Relaxed structures from a DFT study of interstitial Fe at the 90° Shockley partial in Si (Fd-3m)

They can include metastable forms and reference structures, such as a clean host or a free molecule. Learned potentials proposed many of the starting structures, and made any amorphous part.

The defect in the dipole's cell (FeSi576, charge +1, net moment 1 μB), relaxed in r2SCAN:
577
Lattice="18.8602 -18.9094 0.0129 21.0645 18.9094 -0.0214 0 0 15.3992" pbc="T T T"
Si 19.641 -16.148 0.025
Si 21.829 -15.35 0.023
Si 15.076 -12.983 0.019
Si 21.736 -12.994 0.015
Si 17.298 -12.195 0.02
Si 23.92 -12.169 0.011
Si 10.55 -9.862 0.021
Si 17.264 -9.831 0.014
Si 23.889 -9.83 0.006
Si 19.489 -9.049 0.011
Si 19.518 -6.689 0.01
Si 28.312 -5.974 0.003
Si 8.258 -5.883 0.013
Si 15.069 -5.894 0.005
Si 21.746 -5.901 0.004
Si 28.325 -3.644 0.01
Si 34.765 -3.613 0.001
Si 8.183 -3.51 0.002
Si 15.167 -3.528 0.004
Si 21.85 -3.543 0.003
Si 3.677 -2.758 0.025
Si 17.441 -2.754 0.002
Si 17.739 -0.405 0.011
Si 36.689 -0.406 -0.003
Si 1.085 0.399 0.039
Si 20.261 2.749 0.004
Si 34.019 2.741 0.017
Si 7.34 2.789 0.003
Si 13.745 2.894 0.015
Si 22.511 3.544 0.003
Si 15.954 3.604 0.004
Si 36.235 3.564 0.01
Si 29.372 5.818 0.027
Si 16.016 5.939 0.006
Si 22.618 5.903 0.003
Si 31.614 6.645 0.007
Si 18.226 6.712 0.002
Si 24.863 6.677 0.007
Si 24.893 9.044 0.005
Si 18.247 9.058 0.005
Si 13.848 9.807 0.015
Si 27.128 9.826 0.016
Si 20.455 9.851 0
Si 13.833 12.138 0.02
Si 20.42 12.206 0.001
Si 27.102 12.203 0.004
Si 16.012 12.956 -0.002
Si 22.629 12.996 0
Si 22.532 15.354 0.001
Si 18.077 16.141 0.009
Si 30.521 -2.918 0.058
Si 3.35 -0.398 0.087
Si 7.63 0.427 0.075
Si 29.346 3.412 0.056
Si 30.914 -0.624 0.302
Si 13.348 0.613 0.262
Si 11.135 0.616 1.255
Si 11.718 -3.423 1.807
Si 33.464 -0.523 1.825
Si 10.578 2.866 1.76
Si 18.426 -12.983 1.943
Si 25.023 -12.961 1.923
Si 13.905 -12.248 1.945
Si 20.633 -12.196 1.939
Si 13.895 -9.856 1.933
Si 20.597 -9.84 1.934
Si 27.181 -9.824 1.903
Si 16.135 -9.058 1.941
Si 29.403 -9.109 1.923
Si 9.431 -9.039 1.946
Si 22.805 -9.044 1.933
Si 29.372 -6.788 1.925
Si 16.166 -6.682 1.941
Si 22.83 -6.694 1.929
Si 9.434 -6.635 1.933
Si 18.413 -5.905 1.936
Si 25.046 -5.915 1.919
Si 11.686 -5.822 1.871
Si 25.129 -3.564 1.919
Si 18.516 -3.541 1.937
Si 20.768 -2.75 1.925
Si 27.345 -2.799 1.939
Si 14.055 -2.7 1.907
Si 27.669 -0.456 1.887
Si 21.048 -0.399 1.908
Si 23.322 0.389 1.856
Si 37.713 0.414 1.93
Si 23.624 2.738 1.914
Si 4.076 2.76 1.938
Si 16.967 2.756 1.934
Si 32.757 3.391 1.945
Si 19.193 3.548 1.93
Si 25.919 3.487 1.911
Si 6.228 3.606 1.907
Si 12.712 3.728 1.92
Si 32.729 5.807 1.93
Si 19.297 5.903 1.927
Si 25.991 5.864 1.919
Si 12.735 6.035 1.927
Si 14.95 6.736 1.931
Si 21.521 6.698 1.926
Si 8.342 6.763 1.861
Si 28.269 9.027 1.938
Si 14.955 9.063 1.94
Si 21.555 9.058 1.927
Si 23.78 9.846 1.927
Si 17.152 9.85 1.928
Si 17.115 12.194 1.929
Si 23.754 12.211 1.927
Si 19.307 12.992 1.926
Si 25.978 13.008 1.929
Si 19.203 15.343 1.923
Si 21.391 16.146 1.922
Si 21.083 18.506 1.932
Si 16.328 -16.135 1.951
Si 18.53 -15.339 1.95
Si 31.595 -6.104 2.005
Si 31.567 -3.802 1.993
Si 4.831 -3.535 1.953
Si 33.755 -2.833 1.97
Si 7.055 -2.706 1.959
Si 14.529 -0.372 2.008
Si 4.48 0.414 2.007
Si 16.746 0.402 1.958
Si 30.436 2.581 2.018
Si 28.254 6.625 1.958
Fe 31.521 -1.613 2.094
Si 6.792 -0.34 2.11
Si 29.917 0.238 2.388
Si 11.233 -0.342 3.463
Si 9.469 3.68 3.695
Si 26.093 -9.065 3.836
Si 12.776 -9.028 3.85
Si 26.095 -6.735 3.845
Si 12.791 -6.629 3.826
Si 28.337 -3.713 3.843
Si 21.845 -3.549 3.846
Si 24.072 -2.761 3.841
Si 10.657 -2.648 3.755
Si 24.305 -0.409 3.811
Si 36.647 -0.408 3.841
Si 26.53 0.364 3.76
Si 34.382 0.387 3.792
Si 13.686 2.782 3.825
Si 22.524 3.541 3.839
Si 22.629 5.905 3.844
Si 9.45 6.005 3.763
Si 18.208 6.689 3.85
Si 24.876 6.682 3.84
Si 11.642 6.768 3.849
Si 18.237 9.04 3.849
Si 24.91 9.059 3.845
Si 27.146 12.251 3.848
Si 22.619 12.986 3.849
Si 22.515 15.343 3.846
Si 19.65 -16.142 3.876
Si 21.836 -15.34 3.874
Si 15.077 -12.993 3.866
Si 21.737 -12.989 3.864
Si 17.299 -12.202 3.867
Si 23.929 -12.192 3.858
Si 10.548 -9.868 3.866
Si 17.266 -9.84 3.861
Si 23.892 -9.848 3.854
Si 19.491 -9.055 3.858
Si 19.52 -6.697 3.855
Si 28.313 -6.025 3.853
Si 15.053 -5.868 3.864
Si 21.744 -5.904 3.852
Si 8.321 -5.803 3.866
Si 34.807 -3.615 3.901
Si 15.125 -3.491 3.868
Si 8.308 -3.388 3.857
Si 3.652 -2.766 3.868
Si 17.419 -2.741 3.863
Si 3.335 -0.405 3.876
Si 17.722 -0.393 3.917
Si 1.103 0.407 3.857
Si 13.43 0.425 3.9
Si 19.993 0.398 3.865
Si 20.273 2.749 3.85
Si 26.995 2.691 3.867
Si 34.016 2.735 3.855
Si 7.295 2.891 3.858
Si 15.902 3.553 3.854
Si 36.234 3.555 3.851
Si 29.366 5.802 3.902
Si 15.994 5.905 3.855
Si 31.611 6.636 3.859
Si 11.637 9.087 3.857
Si 13.856 9.805 3.873
Si 20.445 9.839 3.852
Si 27.15 9.858 3.854
Si 13.853 12.13 3.922
Si 20.412 12.196 3.851
Si 16.027 12.955 3.869
Si 18.106 16.146 3.85
Si 30.456 -2.791 4.009
Si 29.34 3.39 3.953
Si 7.703 0.601 4.127
Si 29.855 -0.603 4.647
Si 9.906 0.606 5.125
Si 27.633 -0.601 5.563
Si 10.446 2.849 5.628
Si 11.707 -3.433 5.74
Si 8.357 6.747 5.712
Si 16.314 -16.146 5.802
Si 18.519 -15.349 5.802
Si 18.419 -12.991 5.795
Si 25.024 -12.945 5.796
Si 13.946 -12.197 5.79
Si 20.627 -12.204 5.791
Si 13.916 -9.823 5.774
Si 20.588 -9.849 5.786
Si 27.194 -9.829 5.756
Si 22.796 -9.059 5.778
Si 29.399 -9.066 5.789
Si 9.428 -9.046 5.791
Si 16.152 -9.043 5.784
Si 16.18 -6.677 5.778
Si 22.814 -6.714 5.778
Si 29.397 -6.743 5.796
Si 9.432 -6.645 5.787
Si 31.596 -5.989 5.833
Si 18.424 -5.903 5.779
Si 25.024 -5.945 5.77
Si 11.679 -5.83 5.765
Si 4.815 -3.552 5.784
Si 25.085 -3.611 5.769
Si 18.529 -3.545 5.776
Si 27.294 -2.896 5.759
Si 33.716 -2.786 5.804
Si 7.024 -2.709 5.774
Si 14.016 -2.694 5.817
Si 20.779 -2.75 5.773
Si 21.062 -0.401 5.781
Si 33.438 -0.426 5.75
Si 4.317 0.408 5.829
Si 16.589 0.407 5.842
Si 23.301 0.404 5.757
Si 37.745 0.408 5.755
Si 16.956 2.749 5.78
Si 4.08 2.773 5.787
Si 23.601 2.753 5.773
Si 19.19 3.54 5.772
Si 25.876 3.525 5.77
Si 32.866 3.525 5.8
Si 6.237 3.629 5.802
Si 12.659 3.581 5.753
Si 12.704 5.926 5.759
Si 19.296 5.9 5.774
Si 25.974 5.891 5.774
Si 32.788 5.894 5.783
Si 14.916 6.691 5.78
Si 21.523 6.689 5.77
Si 28.232 6.653 5.797
Si 14.939 9.031 5.796
Si 21.555 9.049 5.773
Si 28.26 9.043 5.782
Si 17.146 9.814 5.778
Si 23.78 9.833 5.772
Si 17.125 12.155 5.781
Si 23.749 12.199 5.771
Si 19.308 12.986 5.778
Si 25.97 12.993 5.771
Si 19.214 15.342 5.776
Si 21.404 16.146 5.775
Si 21.133 18.512 5.771
Si 31.589 -3.663 5.857
Si 6.525 -0.374 5.887
Si 14.266 -0.334 5.945
Si 30.643 2.688 5.883
Si 31.258 0.392 6.199
Si 9.812 -0.374 7.311
Si 10.405 -2.681 7.598
Si 24.416 -0.408 7.641
Si 26.718 0.347 7.554
Si 34.523 0.376 7.643
Si 9.465 3.674 7.587
Si 9.442 5.996 7.639
Si 19.648 -16.147 7.728
Si 21.834 -15.346 7.725
Si 15.075 -12.989 7.72
Si 21.741 -12.989 7.716
Si 17.297 -12.197 7.721
Si 23.925 -12.161 7.712
Si 10.548 -9.858 7.719
Si 17.263 -9.833 7.714
Si 23.898 -9.82 7.706
Si 12.784 -9.048 7.7
Si 19.488 -9.05 7.711
Si 26.106 -9.04 7.681
Si 12.813 -6.663 7.676
Si 19.517 -6.69 7.709
Si 26.125 -6.7 7.694
Si 8.257 -5.882 7.711
Si 15.069 -5.893 7.705
Si 21.744 -5.901 7.703
Si 28.337 -5.932 7.714
Si 28.384 -3.586 7.717
Si 34.815 -3.633 7.699
Si 8.181 -3.51 7.701
Si 15.166 -3.528 7.703
Si 21.847 -3.543 7.702
Si 3.678 -2.759 7.726
Si 17.44 -2.754 7.701
Si 24.08 -2.753 7.692
Si 17.739 -0.405 7.709
Si 36.732 -0.408 7.689
Si 19.978 0.4 7.688
Si 20.26 2.75 7.701
Si 27.015 2.701 7.665
Si 34.022 2.713 7.725
Si 7.34 2.789 7.703
Si 13.746 2.893 7.714
Si 29.327 3.438 7.734
Si 22.51 3.545 7.699
Si 15.955 3.603 7.703
Si 36.232 3.556 7.715
Si 29.361 5.834 7.716
Si 16.018 5.937 7.704
Si 22.617 5.903 7.7
Si 11.646 6.737 7.678
Si 18.228 6.71 7.702
Si 24.862 6.677 7.702
Si 31.608 6.651 7.703
Si 24.892 9.045 7.702
Si 11.643 9.059 7.684
Si 18.249 9.056 7.706
Si 13.847 9.825 7.715
Si 20.457 9.848 7.7
Si 27.127 9.827 7.709
Si 13.827 12.16 7.743
Si 20.423 12.203 7.702
Si 27.101 12.203 7.701
Si 16.021 12.941 7.693
Si 22.631 12.993 7.7
Si 22.534 15.351 7.701
Si 18.109 16.137 7.7
Si 30.599 -2.852 7.823
Si 3.358 -0.399 7.795
Si 1.099 0.401 7.755
Si 7.628 0.426 7.776
Si 13.35 0.611 7.961
Si 31.145 -0.615 8.359
Si 11.136 0.615 8.954
Si 33.336 -0.605 9.393
Si 11.718 -3.422 9.506
Si 10.579 2.865 9.458
Si 18.425 -12.986 9.642
Si 25.024 -12.962 9.622
Si 13.898 -12.25 9.642
Si 20.632 -12.197 9.638
Si 13.893 -9.857 9.632
Si 20.597 -9.841 9.632
Si 27.185 -9.824 9.601
Si 16.133 -9.059 9.64
Si 29.402 -9.102 9.618
Si 9.429 -9.035 9.644
Si 22.804 -9.043 9.631
Si 29.397 -6.783 9.62
Si 16.165 -6.683 9.641
Si 22.829 -6.693 9.627
Si 9.434 -6.632 9.632
Si 18.411 -5.906 9.635
Si 25.044 -5.912 9.617
Si 11.686 -5.82 9.57
Si 25.132 -3.56 9.617
Si 18.514 -3.542 9.636
Si 33.746 -2.896 9.636
Si 20.764 -2.75 9.624
Si 27.347 -2.789 9.64
Si 14.056 -2.699 9.607
Si 21.034 -0.398 9.613
Si 27.582 -0.43 9.568
Si 23.299 0.395 9.567
Si 37.71 0.407 9.639
Si 23.615 2.743 9.615
Si 4.078 2.759 9.639
Si 16.969 2.755 9.633
Si 32.732 3.392 9.633
Si 19.195 3.547 9.631
Si 25.906 3.497 9.612
Si 6.228 3.606 9.607
Si 12.713 3.728 9.618
Si 32.721 5.808 9.623
Si 19.299 5.903 9.629
Si 25.985 5.873 9.62
Si 12.736 6.034 9.625
Si 14.951 6.736 9.627
Si 21.523 6.697 9.627
Si 8.342 6.763 9.559
Si 28.265 9.036 9.635
Si 14.955 9.062 9.634
Si 21.555 9.057 9.629
Si 17.153 9.847 9.629
Si 23.781 9.844 9.628
Si 17.117 12.19 9.631
Si 23.754 12.209 9.629
Si 19.309 12.988 9.627
Si 25.978 13.004 9.63
Si 19.211 15.339 9.625
Si 21.395 16.143 9.626
Si 21.081 18.502 9.642
Si 16.328 -16.142 9.652
Si 18.529 -15.342 9.652
Si 31.589 -6.021 9.704
Si 4.83 -3.538 9.656
Si 7.054 -2.708 9.661
Si 14.532 -0.372 9.708
Si 4.482 0.413 9.714
Si 16.75 0.402 9.659
Si 30.38 2.653 9.715
Si 28.245 6.64 9.651
Si 31.576 -3.699 9.751
Si 6.794 -0.341 9.813
Si 29.777 0.349 9.963
Si 11.234 -0.342 11.162
Si 34.25 0.345 11.404
Si 9.469 3.679 11.394
Si 26.085 -9.076 11.532
Si 12.777 -9.026 11.548
Si 26.085 -6.749 11.54
Si 12.792 -6.627 11.525
Si 28.299 -6.05 11.538
Si 21.741 -5.905 11.55
Si 28.319 -3.744 11.542
Si 21.841 -3.55 11.544
Si 24.065 -2.76 11.535
Si 10.657 -2.648 11.455
Si 24.287 -0.405 11.519
Si 36.563 -0.417 11.509
Si 26.505 0.37 11.472
Si 33.988 2.714 11.533
Si 13.686 2.782 11.525
Si 22.524 3.541 11.545
Si 36.214 3.538 11.543
Si 22.629 5.905 11.548
Si 9.45 6.003 11.46
Si 24.876 6.684 11.546
Si 11.642 6.766 11.546
Si 11.637 9.084 11.549
Si 24.91 9.059 11.548
Si 18.103 16.146 11.548
Si 19.648 -16.146 11.577
Si 21.834 -15.343 11.574
Si 15.066 -13.005 11.562
Si 21.733 -12.993 11.564
Si 17.29 -12.211 11.564
Si 23.926 -12.197 11.556
Si 10.547 -9.862 11.563
Si 23.886 -9.855 11.552
Si 17.262 -9.846 11.56
Si 19.487 -9.06 11.557
Si 19.517 -6.7 11.554
Si 15.054 -5.867 11.564
Si 8.321 -5.803 11.567
Si 34.813 -3.612 11.586
Si 15.126 -3.49 11.569
Si 8.308 -3.389 11.557
Si 3.65 -2.768 11.573
Si 17.42 -2.741 11.564
Si 3.33 -0.408 11.581
Si 17.722 -0.392 11.622
Si 1.096 0.403 11.565
Si 13.432 0.425 11.599
Si 19.993 0.398 11.575
Si 20.273 2.749 11.554
Si 26.978 2.7 11.57
Si 7.296 2.89 11.558
Si 29.306 3.448 11.647
Si 15.903 3.553 11.553
Si 29.352 5.841 11.603
Si 15.994 5.905 11.553
Si 31.607 6.645 11.553
Si 18.208 6.69 11.552
Si 18.236 9.042 11.552
Si 13.856 9.804 11.565
Si 20.444 9.839 11.554
Si 27.15 9.857 11.558
Si 13.842 12.123 11.589
Si 20.41 12.196 11.554
Si 27.146 12.25 11.551
Si 16.015 12.955 11.565
Si 22.618 12.985 11.552
Si 22.511 15.341 11.553
Si 30.457 -2.887 11.675
Si 7.706 0.6 11.827
Si 29.868 -0.641 12.13
Si 9.909 0.606 12.826
Si 27.693 -0.626 13.209
Si 10.446 2.85 13.327
Si 11.708 -3.433 13.44
Si 27.282 -2.909 13.444
Si 33.399 -0.435 13.444
Si 37.678 0.396 13.436
Si 8.355 6.741 13.41
Si 16.3 -16.151 13.495
Si 18.509 -15.355 13.498
Si 18.412 -12.996 13.493
Si 25.021 -12.949 13.495
Si 13.946 -12.195 13.486
Si 20.622 -12.209 13.49
Si 20.584 -9.853 13.485
Si 13.917 -9.822 13.472
Si 27.189 -9.837 13.452
Si 22.792 -9.064 13.476
Si 29.395 -9.078 13.483
Si 9.43 -9.047 13.493
Si 16.152 -9.043 13.482
Si 29.387 -6.759 13.483
Si 16.18 -6.676 13.478
Si 22.809 -6.717 13.476
Si 9.433 -6.645 13.488
Si 25.019 -5.95 13.465
Si 31.593 -6.024 13.513
Si 18.425 -5.903 13.479
Si 11.68 -5.83 13.465
Si 31.571 -3.706 13.54
Si 4.816 -3.553 13.486
Si 25.074 -3.614 13.463
Si 18.531 -3.545 13.477
Si 33.683 -2.796 13.483
Si 7.025 -2.71 13.474
Si 14.016 -2.694 13.517
Si 20.78 -2.75 13.474
Si 21.069 -0.401 13.491
Si 4.319 0.407 13.528
Si 16.587 0.408 13.544
Si 23.312 0.402 13.474
Si 4.079 2.771 13.486
Si 16.955 2.75 13.481
Si 23.603 2.752 13.479
Si 19.189 3.541 13.475
Si 25.878 3.524 13.481
Si 32.865 3.536 13.483
Si 6.236 3.626 13.501
Si 12.659 3.582 13.452
Si 12.703 5.926 13.458
Si 19.295 5.9 13.475
Si 25.975 5.891 13.481
Si 32.788 5.903 13.475
Si 14.916 6.689 13.479
Si 21.523 6.689 13.473
Si 28.232 6.657 13.513
Si 14.939 9.028 13.488
Si 21.555 9.05 13.475
Si 28.26 9.046 13.491
Si 17.141 9.821 13.479
Si 23.78 9.834 13.474
Si 17.115 12.166 13.479
Si 23.749 12.199 13.473
Si 19.3 12.991 13.478
Si 25.97 12.992 13.474
Si 19.198 15.348 13.482
Si 21.391 16.147 13.48
Si 21.091 18.509 13.463
Si 6.527 -0.375 13.587
Si 14.265 -0.333 13.646
Si 30.623 2.751 13.55
Si 31.203 0.448 13.666
Si 9.813 -0.374 15.011
Si 26.808 0.321 15.245
Si 10.407 -2.682 15.298
Si 24.47 -0.415 15.34
Si 34.468 0.404 15.338
Si 9.465 3.673 15.286
Si 9.44 5.995 15.338
Si 26.095 -9.058 15.378
Si 12.786 -9.049 15.4
Si 12.813 -6.664 15.376
Si 26.103 -6.724 15.39
Si 24.085 -2.754 15.39
Si 19.978 0.399 15.391
Si 27.034 2.684 15.365
Si 11.645 6.734 15.378
Si 11.639 9.056 15.382
